Relaxed structures: Pmc21 AlGaN2(100) [wurtzite (11-20)] on P63/mmc CuAlO2(11-20)

2 cells of AlGaN2(100) on 1 of CuAlO2(11-20), with [001] along [1-100]; the film is strained by +3.9% and −3.5% in the plane and −0.2% along its normal. The learned potential PET-MAD placed the film on the substrate, for up to three pairs of terminations. DFT then relaxed up to 6 Å on each side of the interface, with the rest of the substrate held and the rest of the film rigid, and the same atoms of each slab alone.

The strained slab of Pmc21 AlGaN2(100) [wurtzite (11-20)] alone (24 Al, 24 Ga and 48 N atoms), relaxed in r2SCAN+rVV10:
96
Lattice="4.9078 0 0 0 11.297 0 0 0 30.24" pbc="T T F"
N 0.485 0.735 6.514
N 2.939 2.529 6.514
N 0.485 6.384 6.514
N 2.939 8.178 6.514
Al 2.245 0.882 6.725
Al 4.699 2.383 6.725
Al 2.245 6.53 6.725
Al 4.699 8.031 6.725
Ga 2.345 3.531 8.029
Ga 4.798 5.382 8.028
Ga 2.344 9.18 8.029
Ga 4.798 11.031 8.029
N 0.407 3.498 8.082
N 2.861 5.415 8.082
N 0.407 9.147 8.082
N 2.861 11.064 8.082
N 0.457 0.742 9.644
N 2.911 2.524 9.645
N 0.457 6.391 9.644
N 2.911 8.172 9.645
Al 2.335 0.705 9.668
Al 4.788 2.561 9.668
Al 2.335 6.354 9.668
Al 4.788 8.209 9.668
N 0.399 3.501 11.219
Ga 2.339 3.517 11.211
N 2.853 5.414 11.22
Ga 4.793 5.397 11.211
N 0.399 9.149 11.22
Ga 2.339 9.166 11.211
Ga 4.793 11.046 11.211
N 2.853 11.063 11.22
N 0.46 0.746 12.781
Al 2.333 0.701 12.782
N 2.913 2.521 12.782
Al 4.786 2.566 12.782
Al 2.333 6.349 12.782
N 0.46 6.395 12.781
N 2.913 8.169 12.782
Al 4.786 8.215 12.782
N 0.393 3.502 14.35
N 2.847 5.414 14.35
Ga 4.787 5.398 14.349
N 0.393 9.15 14.35
Ga 4.787 11.046 14.349
N 2.847 11.062 14.35
Ga 2.333 3.518 14.35
Ga 2.333 9.166 14.35
N 0.46 0.746 15.917
Al 2.333 0.701 15.918
N 2.913 2.521 15.918
Al 4.786 2.566 15.917
Al 2.333 6.349 15.918
N 0.46 6.395 15.917
N 2.913 8.169 15.918
Al 4.786 8.215 15.917
N 0.393 3.502 17.485
Ga 2.333 3.518 17.486
N 2.847 5.414 17.485
Ga 4.787 5.398 17.484
N 0.393 9.15 17.485
Ga 2.333 9.166 17.486
Ga 4.787 11.046 17.484
N 2.847 11.062 17.485
Al 2.33 0.702 19.048
N 0.454 0.752 19.048
N 2.907 2.514 19.049
Al 4.782 2.564 19.047
N 0.454 6.4 19.048
Al 2.33 6.35 19.048
N 2.907 8.163 19.049
Al 4.782 8.213 19.047
N 0.389 3.488 20.618
Ga 2.333 3.522 20.593
N 2.844 5.425 20.619
Ga 4.787 5.391 20.592
N 0.389 9.136 20.618
Ga 2.333 9.171 20.593
Ga 4.787 11.04 20.592
N 2.844 11.074 20.619
N 0.461 0.747 22.19
Al 2.332 0.719 22.218
N 2.913 2.517 22.19
Al 4.784 2.545 22.218
N 0.461 6.396 22.19
Al 2.332 6.368 22.218
N 2.913 8.165 22.19
Al 4.784 8.193 22.218
Ga 2.231 3.697 23.532
Ga 4.685 5.214 23.531
Ga 2.231 9.346 23.532
Ga 4.685 10.863 23.531
N 0.423 3.489 23.718
N 2.878 5.423 23.719
N 0.423 9.138 23.718
N 2.878 11.071 23.719

The interface (50 Al, 26 Cu, 24 Ga, 48 N and 52 O atoms), relaxed in r2SCAN+rVV10:
200
Lattice="4.9078 0 0 0 11.297 0 0 0 50.4" pbc="T T F"
O 3.458 0.955 7.185
O 3.457 4.684 7.19
O 1.452 6.603 7.187
O 1.451 10.332 7.192
Cu 3.478 2.82 7.255
Cu 1.434 8.467 7.257
Al 0 5.644 7.443
Al 0.001 11.294 7.443
Al 2.454 5.647 8.523
Al 2.454 11.295 8.521
O 0.875 0.986 8.675
Cu 0.852 2.822 8.727
O 0.873 4.658 8.678
O 4.035 6.635 8.676
Cu 4.055 8.471 8.727
O 4.035 10.308 8.677
Al 4.907 -0.001 10.12
O 3.286 0.959 10.054
Cu 3.289 2.823 10.065
O 3.285 4.687 10.055
Al 4.907 5.649 10.121
O 1.622 6.607 10.055
Cu 1.621 8.473 10.065
O 1.622 10.338 10.055
Al 2.454 0 11.47
O 0.822 0.966 11.503
Cu 0.823 2.824 11.502
O 0.821 4.681 11.504
Al 2.454 5.649 11.47
O 4.088 6.616 11.504
Cu 4.088 8.473 11.503
O 4.087 10.33 11.503
Al 0 0 12.913
O 3.272 0.963 12.913
Cu 3.272 2.824 12.913
O 3.272 4.686 12.913
Al 0 5.649 12.913
O 1.636 6.611 12.913
Cu 1.636 8.473 12.913
O 1.636 10.334 12.913
Al 2.454 0 14.33
O 0.818 0.963 14.33
Cu 0.818 2.824 14.33
O 0.818 4.686 14.33
Al 2.454 5.649 14.33
O 4.09 6.611 14.33
Cu 4.09 8.473 14.33
O 4.09 10.334 14.33
Al 0 0 15.747
O 3.272 0.963 15.747
Cu 3.272 2.824 15.747
O 3.272 4.686 15.747
Al 0 5.649 15.747
O 1.636 6.611 15.747
Cu 1.636 8.473 15.747
O 1.636 10.334 15.747
Al 2.454 0 17.163
O 0.818 0.963 17.163
Cu 0.818 2.824 17.163
O 0.818 4.686 17.163
Al 2.454 5.649 17.163
O 4.09 6.611 17.163
Cu 4.09 8.473 17.163
O 4.09 10.334 17.163
Al 0 0 18.58
O 3.272 0.963 18.58
Cu 3.272 2.824 18.58
O 3.272 4.686 18.58
Al 0 5.649 18.58
O 1.636 6.611 18.58
Cu 1.636 8.473 18.58
O 1.636 10.334 18.58
Al 2.448 0.014 20.008
O 0.81 0.977 19.994
Cu 0.815 2.828 19.989
O 0.823 4.678 20.008
Al 2.463 5.652 19.995
O 4.096 6.616 19.984
Cu 4.087 8.48 19.997
O 4.082 10.343 20.008
Al 4.891 0.028 21.416
O 3.259 0.984 21.424
Al 0.021 5.678 21.405
O 1.647 6.622 21.359
Cu 1.634 8.492 21.399
O 1.616 10.362 21.424
Cu 3.27 2.846 21.495
O 3.292 4.708 21.453
O 0.808 1.047 22.83
Cu 0.795 2.886 22.847
Al 2.488 5.734 22.841
O 4.113 6.693 22.777
Cu 4.147 8.533 22.781
O 0.837 4.719 22.909
O 4.077 10.367 22.862
Al 2.428 11.293 22.873
O 1.596 6.794 23.981
Al 0.004 0.115 24.21
O 3.261 0.956 24.214
Al 0.035 5.811 24.201
Cu 1.607 8.6 24.225
O 1.526 10.405 24.238
Cu 3.206 3.018 24.275
O 3.299 4.983 24.393
Ga 2.329 0.705 25.95
Ga 2.338 6.234 25.905
N 0.406 0.682 25.995
N 0.384 6.158 26.047
Ga 4.769 8.028 26.133
N 2.923 8.067 26.068
N 2.824 2.529 26.236
Ga 4.677 2.433 26.305
Al 2.362 9.099 27.503
N 0.487 9.172 27.537
N 2.918 10.92 27.476
Al 4.79 10.97 27.519
N 2.874 5.293 27.568
Al 4.731 5.325 27.599
N 0.438 3.545 27.66
Al 2.298 3.516 27.656
N 0.381 0.613 29.104
Ga 2.329 0.637 29.089
N 0.37 6.295 29.139
Ga 2.312 6.324 29.113
N 2.838 8.22 29.137
Ga 4.772 8.188 29.141
N 2.825 2.537 29.201
Ga 4.754 2.51 29.209
Al 2.309 3.498 30.727
N 0.437 3.551 30.721
N 2.886 5.312 30.693
Al 4.76 5.366 30.704
Al 2.318 9.142 30.696
N 0.443 9.19 30.698
N 2.894 10.956 30.683
Al 4.771 10.999 30.693
N 0.375 0.643 32.267
Ga 2.315 0.659 32.268
Ga 4.769 2.54 32.267
N 2.829 2.555 32.268
N 0.375 6.292 32.267
Ga 2.315 6.308 32.268
N 2.829 8.204 32.268
Ga 4.769 8.188 32.267
N 0.443 3.536 33.835
Al 2.315 3.491 33.835
N 2.895 5.311 33.836
Al 4.768 5.357 33.835
Al 2.315 9.14 33.835
N 0.443 9.185 33.835
N 2.895 10.96 33.836
Al 4.768 11.005 33.835
N 0.375 0.643 35.403
Ga 2.315 0.659 35.403
Ga 4.769 2.54 35.402
N 2.829 2.555 35.403
N 0.375 6.292 35.403
Ga 2.315 6.308 35.403
N 2.829 8.204 35.403
Ga 4.769 8.188 35.402
N 0.443 3.536 36.97
Al 2.315 3.491 36.971
N 2.895 5.311 36.971
Al 4.768 5.357 36.971
Al 2.315 9.14 36.971
N 0.443 9.185 36.97
N 2.895 10.96 36.971
Al 4.768 11.005 36.971
N 0.381 0.641 38.534
Ga 2.322 0.661 38.536
Ga 4.777 2.537 38.535
N 2.836 2.556 38.533
N 0.381 6.29 38.534
Ga 2.322 6.31 38.536
N 2.836 8.205 38.533
Ga 4.777 8.185 38.535
N 0.436 3.53 40.105
Al 2.316 3.495 40.08
N 2.889 5.316 40.106
Al 4.769 5.35 40.08
Al 2.316 9.144 40.08
N 0.436 9.178 40.105
N 2.889 10.964 40.106
Al 4.769 10.998 40.08
N 0.389 0.642 41.668
Ga 2.327 0.672 41.72
Ga 4.781 2.524 41.721
N 2.844 2.555 41.669
N 0.389 6.29 41.668
Ga 2.327 6.321 41.72
N 2.844 8.203 41.669
Ga 4.781 8.172 41.721
Al 2.227 3.674 43.014
Al 4.68 5.17 43.012
Al 2.227 9.322 43.014
Al 4.68 10.818 43.012
N 0.469 3.527 43.231
N 2.922 5.317 43.23
N 0.469 9.176 43.231
N 2.922 10.966 43.23

The strained slab of Pmc21 AlGaN2(100) [wurtzite (11-20)] alone (24 Al, 24 Ga and 48 N atoms), relaxed in r2SCAN+rVV10:
96
Lattice="4.9078 0 0 0 11.297 0 0 0 30.24" pbc="T T F"
N 0.401 0.657 6.523
N 2.854 2.568 6.523
N 0.401 6.305 6.523
N 2.854 8.217 6.523
Ga 2.214 0.838 6.691
Ga 4.668 2.387 6.691
Ga 2.214 6.486 6.691
Ga 4.668 8.036 6.691
Al 2.31 3.518 8.018
Al 4.764 5.356 8.018
Al 2.31 9.166 8.018
Al 4.764 11.005 8.018
N 0.442 3.559 8.05
N 2.895 5.315 8.05
N 0.442 9.207 8.05
N 2.895 10.963 8.05
N 0.366 0.646 9.627
Ga 2.307 0.677 9.639
Ga 4.761 2.548 9.638
N 2.82 2.579 9.627
N 0.366 6.295 9.627
Ga 2.307 6.326 9.639
N 2.82 8.228 9.627
Ga 4.761 8.197 9.638
Al 2.306 3.506 11.188
N 0.431 3.557 11.192
N 2.885 5.318 11.193
Al 4.76 5.369 11.189
N 0.432 9.206 11.192
Al 2.306 9.154 11.188
N 2.885 10.966 11.193
Al 4.76 11.018 11.188
N 0.369 0.657 12.755
Ga 2.309 0.673 12.756
N 2.822 2.57 12.756
Ga 4.763 2.554 12.754
N 0.369 6.306 12.755
Ga 2.309 6.322 12.756
N 2.822 8.218 12.756
Ga 4.763 8.202 12.754
Al 2.309 3.505 14.323
N 0.436 3.55 14.322
N 2.889 5.325 14.323
Al 4.762 5.371 14.323
N 0.436 9.199 14.322
Al 2.309 9.154 14.323
N 2.889 10.973 14.323
Al 4.762 11.019 14.323
N 0.369 0.657 15.891
Ga 2.309 0.673 15.891
N 2.822 2.57 15.891
Ga 4.763 2.554 15.89
N 0.369 6.306 15.891
Ga 2.309 6.322 15.891
N 2.822 8.218 15.891
Ga 4.763 8.202 15.89
Al 2.309 3.505 17.459
N 0.436 3.55 17.458
N 2.889 5.325 17.459
Al 4.762 5.371 17.459
N 0.436 9.199 17.458
Al 2.309 9.154 17.459
N 2.889 10.973 17.459
Al 4.762 11.019 17.459
N 0.375 0.655 19.021
Ga 2.316 0.675 19.024
N 2.83 2.57 19.021
Ga 4.77 2.551 19.023
N 0.375 6.304 19.021
Ga 2.316 6.324 19.024
N 2.83 8.219 19.021
Ga 4.77 8.199 19.023
N 0.43 3.544 20.593
Al 2.31 3.509 20.568
N 2.883 5.33 20.594
Al 4.763 5.364 20.567
N 0.43 9.193 20.593
Al 2.31 9.158 20.568
N 2.883 10.978 20.594
Al 4.763 11.012 20.567
N 0.383 0.656 22.156
Ga 2.321 0.686 22.207
Ga 4.774 2.538 22.208
N 2.838 2.569 22.157
N 0.383 6.304 22.156
Ga 2.321 6.335 22.207
N 2.838 8.217 22.157
Ga 4.774 8.186 22.208
Al 2.221 3.688 23.502
Al 4.674 5.184 23.5
Al 2.221 9.336 23.502
Al 4.674 10.832 23.5
N 0.463 3.541 23.718
N 2.916 5.331 23.718
N 0.463 9.19 23.718
N 2.916 10.98 23.718
